Relaxed structures from a DFT study of acetylacetone (enol) adsorbed on bare Pd(111)

They can include metastable forms and reference structures, such as a clean host or a free molecule. Learned potentials proposed many of the starting structures, and made any amorphous part.

A slab (C5H8O2Pd64), relaxed in r2SCAN+rVV10 with the first 32 atoms held:
79
Lattice="11.0037 0 0 -5.5019 9.5295 0 0 0 28" pbc="T T F"
Pd 0 1.589 5
Pd 2.751 1.589 5
Pd 5.503 1.589 5
Pd 8.254 1.589 5
Pd -1.375 3.971 5
Pd 1.375 3.971 5
Pd 4.127 3.971 5
Pd 6.878 3.971 5
Pd -2.751 6.354 5
Pd 0 6.354 5
Pd 2.751 6.354 5
Pd 5.503 6.354 5
Pd -4.127 8.736 5
Pd -1.375 8.736 5
Pd 1.375 8.736 5
Pd 4.127 8.736 5
Pd 1.375 0.794 7.246
Pd 4.127 0.794 7.246
Pd 6.878 0.794 7.246
Pd 9.629 0.794 7.246
Pd 0 3.177 7.246
Pd 2.751 3.177 7.246
Pd 5.503 3.177 7.246
Pd 8.254 3.177 7.246
Pd -1.375 5.559 7.246
Pd 1.375 5.559 7.246
Pd 4.127 5.559 7.246
Pd 6.878 5.559 7.246
Pd -2.751 7.942 7.246
Pd 0 7.942 7.246
Pd 2.751 7.942 7.246
Pd 5.503 7.942 7.246
Pd 2.768 0.001 9.495
Pd -1.365 2.382 9.469
Pd 1.387 2.383 9.467
Pd 4.142 2.388 9.469
Pd 6.893 2.385 9.469
Pd -2.73 4.787 9.495
Pd 0.016 4.766 9.471
Pd 2.767 4.769 9.475
Pd 5.52 4.771 9.473
Pd -4.099 7.144 9.497
Pd 1.374 7.139 9.517
Pd 4.142 7.15 9.474
Pd -1.36 7.162 9.497
Pd -5.487 9.526 9.473
Pd -0.009 9.518 9.526
Pd 2.753 9.523 9.48
Pd 0.033 1.587 11.738
Pd 2.772 1.62 11.72
Pd 5.556 1.631 11.719
Pd 8.293 1.596 11.733
Pd -1.335 3.933 11.718
Pd 1.427 3.958 11.725
Pd 4.17 3.986 11.73
Pd 6.919 3.983 11.722
Pd 2.817 6.358 11.74
Pd 5.548 6.357 11.736
Pd 4.169 8.738 11.739
Pd -4.126 8.757 11.724
Pd 0.076 6.317 11.755
Pd -2.677 6.358 11.828
Pd 1.444 8.758 11.757
Pd -1.338 8.79 11.866
O -0.628 6.101 13.791
C -2.049 8.008 13.832
C -1.863 6.556 13.855
H 0.245 7.464 14.143
H -3.043 8.388 14.052
C -0.962 8.909 14.06
H 5.111 1.435 14.205
H 3.352 1.157 14.283
H 8.226 4.668 14.299
O 0.277 8.45 14.307
H 7.128 6.06 14.493
C 4.327 0.764 14.577
C -2.85 5.71 14.619
H 4.4 0.744 15.67
H -2.588 5.757 15.684

A slab (C5H8O2Pd64), relaxed in r2SCAN+rVV10 with the first 32 atoms held:
79
Lattice="11.0037 0 0 -5.5019 9.5295 0 0 0 28" pbc="T T F"
Pd 0 1.589 5
Pd 2.751 1.589 5
Pd 5.503 1.589 5
Pd 8.254 1.589 5
Pd -1.375 3.971 5
Pd 1.375 3.971 5
Pd 4.127 3.971 5
Pd 6.878 3.971 5
Pd -2.751 6.354 5
Pd 0 6.354 5
Pd 2.751 6.354 5
Pd 5.503 6.354 5
Pd -4.127 8.736 5
Pd -1.375 8.736 5
Pd 1.375 8.736 5
Pd 4.127 8.736 5
Pd 1.375 0.794 7.246
Pd 4.127 0.794 7.246
Pd 6.878 0.794 7.246
Pd 9.629 0.794 7.246
Pd 0 3.177 7.246
Pd 2.751 3.177 7.246
Pd 5.503 3.177 7.246
Pd 8.254 3.177 7.246
Pd -1.375 5.559 7.246
Pd 1.375 5.559 7.246
Pd 4.127 5.559 7.246
Pd 6.878 5.559 7.246
Pd -2.751 7.942 7.246
Pd 0 7.942 7.246
Pd 2.751 7.942 7.246
Pd 5.503 7.942 7.246
Pd 8.247 0.001 9.527
Pd 1.391 2.375 9.473
Pd 4.159 2.363 9.508
Pd 6.877 2.383 9.477
Pd 9.623 2.369 9.494
Pd -2.738 4.765 9.47
Pd 0.018 4.76 9.464
Pd 2.763 4.761 9.467
Pd 5.505 4.768 9.469
Pd -4.12 7.148 9.476
Pd -1.366 7.143 9.47
Pd 1.388 7.171 9.51
Pd 4.133 7.153 9.477
Pd -2.744 9.526 9.473
Pd 0.016 9.526 9.509
Pd 5.5 9.525 9.484
Pd 0.045 1.588 11.735
Pd 2.776 1.58 11.743
Pd 8.306 1.66 11.749
Pd -1.333 3.989 11.723
Pd 1.411 3.951 11.735
Pd 4.151 3.953 11.73
Pd 6.89 4.006 11.708
Pd 0.001 6.308 11.716
Pd 2.781 6.309 11.719
Pd -2.739 6.355 11.731
Pd 5.519 6.351 11.731
Pd -4.112 8.732 11.735
Pd -1.397 8.718 11.72
Pd 5.553 1.572 11.844
Pd 4.15 8.728 11.752
Pd 1.36 8.662 11.877
O 7.629 1.815 13.8
C 6.394 1.367 13.871
C 0.704 9.444 13.854
H 8.494 0.465 14.133
C 1.791 8.546 14.074
H -0.29 9.066 14.077
H 2.363 6.49 14.212
H 5.491 3.26 14.324
H 0.606 6.769 14.313
O 3.034 9.005 14.296
H 4.387 1.874 14.522
C 5.415 2.217 14.643
C 1.585 7.162 14.593
H 5.683 2.167 15.706
H 1.674 7.183 15.686

A slab (C5H8O2Pd64), relaxed in r2SCAN+rVV10 with the first 32 atoms held:
79
Lattice="11.0037 0 0 -5.5019 9.5295 0 0 0 28" pbc="T T F"
Pd 0 1.589 5
Pd 2.751 1.589 5
Pd 5.503 1.589 5
Pd 8.254 1.589 5
Pd -1.375 3.971 5
Pd 1.375 3.971 5
Pd 4.127 3.971 5
Pd 6.878 3.971 5
Pd -2.751 6.354 5
Pd 0 6.354 5
Pd 2.751 6.354 5
Pd 5.503 6.354 5
Pd -4.127 8.736 5
Pd -1.375 8.736 5
Pd 1.375 8.736 5
Pd 4.127 8.736 5
Pd 1.375 0.794 7.246
Pd 4.127 0.794 7.246
Pd 6.878 0.794 7.246
Pd 9.629 0.794 7.246
Pd 0 3.177 7.246
Pd 2.751 3.177 7.246
Pd 5.503 3.177 7.246
Pd 8.254 3.177 7.246
Pd -1.375 5.559 7.246
Pd 1.375 5.559 7.246
Pd 4.127 5.559 7.246
Pd 6.878 5.559 7.246
Pd -2.751 7.942 7.246
Pd 0 7.942 7.246
Pd 2.751 7.942 7.246
Pd 5.503 7.942 7.246
Pd 5.508 0.011 9.466
Pd -1.365 2.379 9.477
Pd 1.374 2.379 9.48
Pd 4.131 2.394 9.471
Pd 6.881 2.391 9.469
Pd -2.743 4.762 9.47
Pd 0.006 4.766 9.476
Pd 2.754 4.769 9.471
Pd 5.505 4.797 9.506
Pd -4.12 7.139 9.477
Pd -1.367 7.152 9.471
Pd 1.379 7.154 9.471
Pd 4.136 7.158 9.508
Pd -2.761 9.527 9.496
Pd 2.777 9.524 9.512
Pd 5.503 9.515 9.528
Pd 0.017 1.604 11.747
Pd 2.782 1.61 11.73
Pd 5.509 1.608 11.736
Pd 8.237 1.622 11.721
Pd -1.363 3.974 11.73
Pd 1.392 3.973 11.729
Pd 4.141 3.979 11.734
Pd 6.883 3.986 11.729
Pd -2.707 6.332 11.717
Pd 0.016 6.348 11.733
Pd 2.735 6.33 11.721
Pd -1.33 8.743 11.731
Pd 1.346 8.743 11.724
Pd 5.519 6.39 11.846
Pd -4.033 8.73 11.751
Pd 4.066 8.748 11.875
O -4.239 8.065 13.803
C 5.753 7.226 13.873
C 4.405 7.797 13.854
H 3.577 7.131 14.079
C 4.177 9.19 14.069
H -4.969 9.496 14.126
H 8.192 1.191 14.204
O 10.704 0.503 14.283
H 6.927 5.489 14.328
H 2.047 9.064 14.319
H 5.172 5.238 14.521
C 8.382 0.183 14.591
C 5.989 5.951 14.644
H 8.45 0.257 15.683
H 6.079 6.207 15.707

A slab (C5H8O2Pd64), relaxed in r2SCAN+rVV10 with the first 32 atoms held:
79
Lattice="11.0037 0 0 -5.5019 9.5295 0 0 0 28" pbc="T T F"
Pd 0 1.589 5
Pd 2.751 1.589 5
Pd 5.503 1.589 5
Pd 8.254 1.589 5
Pd -1.375 3.971 5
Pd 1.375 3.971 5
Pd 4.127 3.971 5
Pd 6.878 3.971 5
Pd -2.751 6.354 5
Pd 0 6.354 5
Pd 2.751 6.354 5
Pd 5.503 6.354 5
Pd -4.127 8.736 5
Pd -1.375 8.736 5
Pd 1.375 8.736 5
Pd 4.127 8.736 5
Pd 1.375 0.794 7.246
Pd 4.127 0.794 7.246
Pd 6.878 0.794 7.246
Pd 9.629 0.794 7.246
Pd 0 3.177 7.246
Pd 2.751 3.177 7.246
Pd 5.503 3.177 7.246
Pd 8.254 3.177 7.246
Pd -1.375 5.559 7.246
Pd 1.375 5.559 7.246
Pd 4.127 5.559 7.246
Pd 6.878 5.559 7.246
Pd -2.751 7.942 7.246
Pd 0 7.942 7.246
Pd 2.751 7.942 7.246
Pd 5.503 7.942 7.246
Pd 5.5 0 9.473
Pd 1.377 2.373 9.47
Pd 4.13 2.377 9.476
Pd 6.88 2.399 9.507
Pd 9.627 2.373 9.464
Pd -2.742 4.767 9.51
Pd 0.013 4.769 9.474
Pd 2.761 4.759 9.471
Pd 5.52 4.752 9.501
Pd -4.114 7.132 9.499
Pd -1.374 7.136 9.507
Pd 1.343 7.126 9.52
Pd 4.114 7.136 9.467
Pd -2.753 9.523 9.472
Pd 2.735 9.517 9.471
Pd 5.492 9.513 9.465
Pd 0.019 1.547 11.725
Pd 8.256 1.543 11.727
Pd 2.767 1.576 11.733
Pd 5.51 1.569 11.732
Pd -1.313 3.882 11.679
Pd 1.415 3.941 11.717
Pd 4.131 3.956 11.734
Pd 2.723 6.334 11.738
Pd 5.449 6.361 11.709
Pd 1.365 8.709 11.742
Pd 4.105 8.718 11.733
Pd -4.152 8.764 11.722
Pd -1.365 8.756 11.726
Pd 6.906 3.956 11.834
Pd -2.795 6.418 11.82
Pd -0.062 6.291 11.908
C -0.762 5.787 13.891
C -2.016 6.523 13.861
H -1.905 4.238 14.022
O -0.895 4.424 13.985
O 7.609 4.569 13.969
C -3.297 5.862 14.004
H 5.599 6.249 14.096
H -1.963 7.569 14.149
H 1.313 5.773 14.441
H -4.392 7.702 14.351
C 6.532 6.629 14.535
H 0.554 7.379 14.514
C 0.398 6.314 14.692
H 6.471 6.451 15.615
H 0.188 6.154 15.757

A slab (C5H8O2Pd64), relaxed in rev-vdW-DF2 with the first 32 atoms held:
79
Lattice="11.0752 0 0 -5.5376 9.5914 0 0 0 28.182" pbc="T T F"
Pd 0 1.599 5.033
Pd 2.769 1.599 5.033
Pd 5.539 1.599 5.033
Pd 8.308 1.599 5.033
Pd -1.384 3.997 5.033
Pd 1.384 3.997 5.033
Pd 4.154 3.997 5.033
Pd 6.923 3.997 5.033
Pd -2.769 6.395 5.033
Pd 0 6.395 5.033
Pd 2.769 6.395 5.033
Pd 5.539 6.395 5.033
Pd -4.154 8.793 5.033
Pd -1.384 8.793 5.033
Pd 1.384 8.793 5.033
Pd 4.154 8.793 5.033
Pd 1.384 0.799 7.293
Pd 4.154 0.799 7.293
Pd 6.923 0.799 7.293
Pd 9.692 0.799 7.293
Pd 0 3.198 7.293
Pd 2.769 3.198 7.293
Pd 5.539 3.198 7.293
Pd 8.308 3.198 7.293
Pd -1.384 5.595 7.293
Pd 1.384 5.595 7.293
Pd 4.154 5.595 7.293
Pd 6.923 5.595 7.293
Pd -2.769 7.994 7.293
Pd 0 7.994 7.293
Pd 2.769 7.994 7.293
Pd 5.539 7.994 7.293
Pd -1.379 2.398 9.53
Pd 1.389 2.399 9.527
Pd 4.162 2.404 9.529
Pd 6.932 2.4 9.528
Pd 0.009 4.8 9.533
Pd 2.778 4.8 9.535
Pd 5.549 4.802 9.533
Pd 4.162 7.197 9.535
Pd -5.53 9.59 9.533
Pd 2.766 9.587 9.537
Pd 2.78 0.001 9.555
Pd -2.755 4.819 9.554
Pd -4.133 7.192 9.556
Pd -1.375 7.209 9.558
Pd 1.376 7.186 9.572
Pd -0.017 9.581 9.585
Pd 0.02 1.598 11.809
Pd 2.778 1.629 11.789
Pd 5.577 1.639 11.788
Pd 8.331 1.605 11.804
Pd -1.359 3.961 11.787
Pd 1.421 3.985 11.795
Pd 4.183 4.011 11.802
Pd 6.95 4.008 11.792
Pd 0.056 6.36 11.832
Pd 2.818 6.399 11.81
Pd 5.57 6.398 11.807
Pd -4.164 8.813 11.791
Pd 1.435 8.812 11.819
Pd 4.181 8.795 11.809
Pd -2.707 6.399 11.9
Pd -1.364 8.845 11.952
O -0.655 6.152 13.89
C -2.078 8.069 13.925
C -1.897 6.61 13.952
H -3.082 8.451 14.14
C -0.991 8.962 14.2
H 0.209 7.498 14.269
H 3.349 1.155 14.414
H 5.121 1.434 14.367
H 8.259 4.718 14.434
O 0.243 8.494 14.46
H 7.161 6.126 14.624
C 4.326 0.756 14.723
C -2.88 5.772 14.741
H 4.38 0.728 15.826
H -2.603 5.834 15.81

A slab (C5H8O2Pd64), relaxed in vdW-DF2 with the first 32 atoms held:
79
Lattice="11.5682 0 0 -5.7841 10.0183 0 0 0 29.4364" pbc="T T F"
Pd 0 1.671 5.257
Pd 2.892 1.671 5.257
Pd 5.785 1.671 5.257
Pd 8.677 1.671 5.257
Pd -1.446 4.175 5.257
Pd 1.445 4.175 5.257
Pd 4.339 4.175 5.257
Pd 7.231 4.175 5.257
Pd -2.892 6.68 5.257
Pd 0 6.68 5.257
Pd 2.892 6.68 5.257
Pd 5.785 6.68 5.257
Pd -4.339 9.184 5.257
Pd -1.446 9.184 5.257
Pd 1.445 9.184 5.257
Pd 4.339 9.184 5.257
Pd 1.445 0.835 7.618
Pd 4.339 0.835 7.618
Pd 7.231 0.835 7.618
Pd 10.123 0.835 7.618
Pd 0 3.34 7.618
Pd 2.892 3.34 7.618
Pd 5.785 3.34 7.618
Pd 8.677 3.34 7.618
Pd -1.446 5.844 7.618
Pd 1.445 5.844 7.618
Pd 4.339 5.844 7.618
Pd 7.231 5.844 7.618
Pd -2.892 8.349 7.618
Pd 0 8.349 7.618
Pd 2.892 8.349 7.618
Pd 5.785 8.349 7.618
Pd 2.889 -0.001 9.958
Pd 5.784 -0.001 9.96
Pd 11.566 0 9.963
Pd -1.444 2.502 9.959
Pd 1.443 2.505 9.962
Pd 4.335 2.504 9.96
Pd 7.231 2.503 9.96
Pd 0.002 5.017 9.975
Pd 2.891 5.007 9.961
Pd 5.782 5.009 9.963
Pd 8.675 5.004 9.955
Pd -1.437 7.508 9.973
Pd 1.437 7.509 9.978
Pd 4.335 7.514 9.959
Pd 7.227 7.515 9.956
Pd 2.89 10.014 9.96
Pd 0.009 1.659 12.335
Pd 2.898 1.662 12.336
Pd 5.789 1.676 12.324
Pd 8.687 1.668 12.329
Pd -1.445 4.152 12.322
Pd 1.461 4.152 12.332
Pd 4.346 4.166 12.337
Pd 7.232 4.165 12.332
Pd -2.908 6.667 12.302
Pd 2.913 6.667 12.324
Pd 5.787 6.672 12.334
Pd -4.334 9.178 12.336
Pd -1.453 9.187 12.315
Pd 1.464 9.192 12.322
Pd 4.352 9.178 12.332
Pd 0.011 6.651 12.389
H -2.943 6.517 14.915
O -0.011 6.728 15.01
H 5.955 1.482 15.076
H 1.066 8.041 15.066
O 1.194 9.022 15.247
C -1.037 7.254 15.548
C 0.021 9.48 15.727
C -2.271 6.406 15.779
H -1.994 5.355 15.855
C -1.065 8.65 15.904
C 5.809 0.931 16.016
H -1.972 9.067 16.319
H 4.873 1.252 16.468
H 6.646 1.186 16.671
H -2.823 6.724 16.666
